Relaxed surfaces of BeSiS3 (P42/mcm)

Miller indices refer to the conventional cell with roughly a = 5.0 Å, c = 15.0 Å. A slab's termination, or an adsorbate's site, needn't be the most stable one. Unless it was free, the lattice is the bulk crystal's, which may come from another functional.

A (100) slab (24 Be, 72 S and 24 Si atoms), relaxed in r2SCAN:
120
Lattice="9.9613 0 0 0 14.9683 0 0 0 28.6619" pbc="T T F"
S 6.354 2.527 8.012
S 3.607 4.958 8.012
S 3.607 10.011 8.012
S 6.354 12.442 8.012
S 4.012 0 8.096
S 1.297 2.564 8.109
S 8.665 4.92 8.109
S 5.949 7.484 8.096
S 8.665 10.048 8.109
S 1.297 12.404 8.109
S 8.97 0 8.177
S 0.992 7.484 8.177
Be 0 3.742 9.166
Be 0 11.226 9.166
Si 5.148 1.389 9.263
Be 2.71 3.688 9.271
Be 7.251 3.796 9.271
Si 4.813 6.095 9.263
Si 4.813 8.873 9.263
Be 7.251 11.172 9.271
Be 2.71 11.281 9.271
Si 5.148 13.579 9.263
Si 0.171 1.292 9.365
Si 9.79 6.192 9.365
Si 9.79 8.777 9.365
Si 0.171 13.676 9.365
S 6.183 0 10.519
S 3.779 7.484 10.519
S 1.282 0 10.599
S 3.779 2.491 10.596
S 8.804 2.56 10.555
S 1.157 4.924 10.555
S 6.182 4.993 10.596
S 8.679 7.484 10.599
S 1.157 10.044 10.555
S 6.182 9.975 10.596
S 8.804 12.409 10.555
S 3.779 12.477 10.596
Be 4.981 3.742 11.785
Be 4.981 11.226 11.785
Be 0 3.742 11.932
Be 0 11.226 11.932
S 6.277 2.551 13.036
S 3.684 4.933 13.036
S 3.684 10.035 13.036
S 6.277 12.417 13.036
S 1.279 2.529 13.075
S 8.683 4.955 13.075
S 8.683 10.013 13.075
S 1.279 12.439 13.075
S 3.848 0 13.162
S 8.808 0 13.193
S 1.153 7.484 13.193
S 6.113 7.484 13.162
Si 5 1.376 14.301
Be 2.49 3.747 14.331
Be 7.471 3.737 14.331
Si 4.962 6.108 14.301
Si 4.962 8.86 14.301
Be 2.49 11.221 14.331
Be 7.471 11.232 14.331
Si 5 13.592 14.301
Si 9.942 1.376 14.361
Si 0.019 6.108 14.361
Si 0.019 8.86 14.361
Si 9.942 13.592 14.361
S 1.133 0 15.5
S 6.134 0 15.469
S 3.827 7.484 15.469
S 8.829 7.484 15.5
S 3.702 2.529 15.587
S 8.665 2.551 15.626
S 1.297 4.933 15.626
S 6.259 4.955 15.587
S 1.297 10.035 15.626
S 6.259 10.013 15.587
S 3.702 12.439 15.587
S 8.665 12.417 15.626
Be 4.981 3.742 16.729
Be 4.981 11.226 16.729
Be 0 3.742 16.877
Be 0 11.226 16.877
S 3.698 0 18.063
S 8.759 0 18.143
S 1.202 2.491 18.066
S 6.138 2.56 18.106
S 3.823 4.924 18.106
S 8.76 4.993 18.066
S 1.202 7.484 18.143
S 6.263 7.484 18.063
S 3.823 10.044 18.106
S 8.76 9.975 18.066
S 6.138 12.409 18.106
S 1.202 12.477 18.066
Si 4.81 1.292 19.297
Si 5.152 6.192 19.297
Si 5.152 8.777 19.297
Si 4.81 13.676 19.297
Si 9.794 1.389 19.399
Be 2.271 3.688 19.391
Be 7.691 3.796 19.391
Si 0.168 6.095 19.399
Si 0.168 8.873 19.399
Be 7.691 11.172 19.391
Be 2.271 11.281 19.391
Si 9.794 13.579 19.399
Be 4.981 3.742 19.496
Be 4.981 11.226 19.496
S 5.972 0 20.484
S 3.989 7.484 20.484
S 0.968 0 20.565
S 8.588 2.527 20.65
S 3.684 2.564 20.552
S 6.277 4.92 20.552
S 1.374 4.958 20.65
S 8.993 7.484 20.565
S 1.374 10.011 20.65
S 6.277 10.048 20.552
S 3.684 12.404 20.552
S 8.588 12.442 20.65

A (100) slab (12 Be, 36 S and 12 Si atoms), relaxed in r2SCAN with the first 20 atoms held:
60
Lattice="4.9806 0 0 0 14.9683 0 0 0 27.4506" pbc="T T F"
S 1.279 2.537 11.841
S 3.702 4.947 11.841
S 3.702 10.022 11.841
S 1.279 12.431 11.841
S 3.832 0 11.971
S 1.148 7.484 11.971
Si 0 1.375 13.12
Be 2.49 3.742 13.12
Si 0 6.11 13.12
Si 0 8.859 13.12
Be 2.49 11.226 13.12
Si 0 13.594 13.12
S 1.148 0 14.268
S 3.832 7.484 14.268
S 3.702 2.537 14.399
S 1.279 4.947 14.399
S 1.279 10.022 14.399
S 3.702 12.431 14.399
Be 0 3.742 15.61
Be 0 11.226 15.61
S 3.962 0 6.91
S 1.264 2.63 6.887
S 3.717 4.854 6.887
S 1.019 7.484 6.91
S 3.717 10.115 6.887
S 1.264 12.338 6.887
Si 0.08 1.399 8.099
Si 4.901 6.086 8.099
Si 4.901 8.883 8.099
Si 0.08 13.57 8.099
Be 2.49 3.742 8.158
Be 2.49 11.226 8.158
S 1.177 0 9.296
S 3.803 7.484 9.296
S 3.72 2.492 9.449
S 1.26 4.992 9.449
S 1.26 9.976 9.449
S 3.72 12.476 9.449
Be 0 3.742 10.513
Be 0 11.226 10.513
S 3.618 0 16.855
S 1.362 7.484 16.855
S 1.158 2.576 17.007
S 3.823 4.908 17.007
S 3.823 10.06 17.007
S 1.158 12.393 17.007
Si 4.686 1.302 18.107
Si 0.294 6.182 18.107
Si 0.294 8.787 18.107
Si 4.686 13.666 18.107
Be 2.49 3.742 18.196
Be 2.49 11.226 18.196
Be 0 3.742 18.411
Be 0 11.226 18.411
S 0.873 0 19.313
S 4.108 7.484 19.313
S 3.659 2.572 19.483
S 1.321 4.912 19.483
S 1.321 10.056 19.483
S 3.659 12.396 19.483
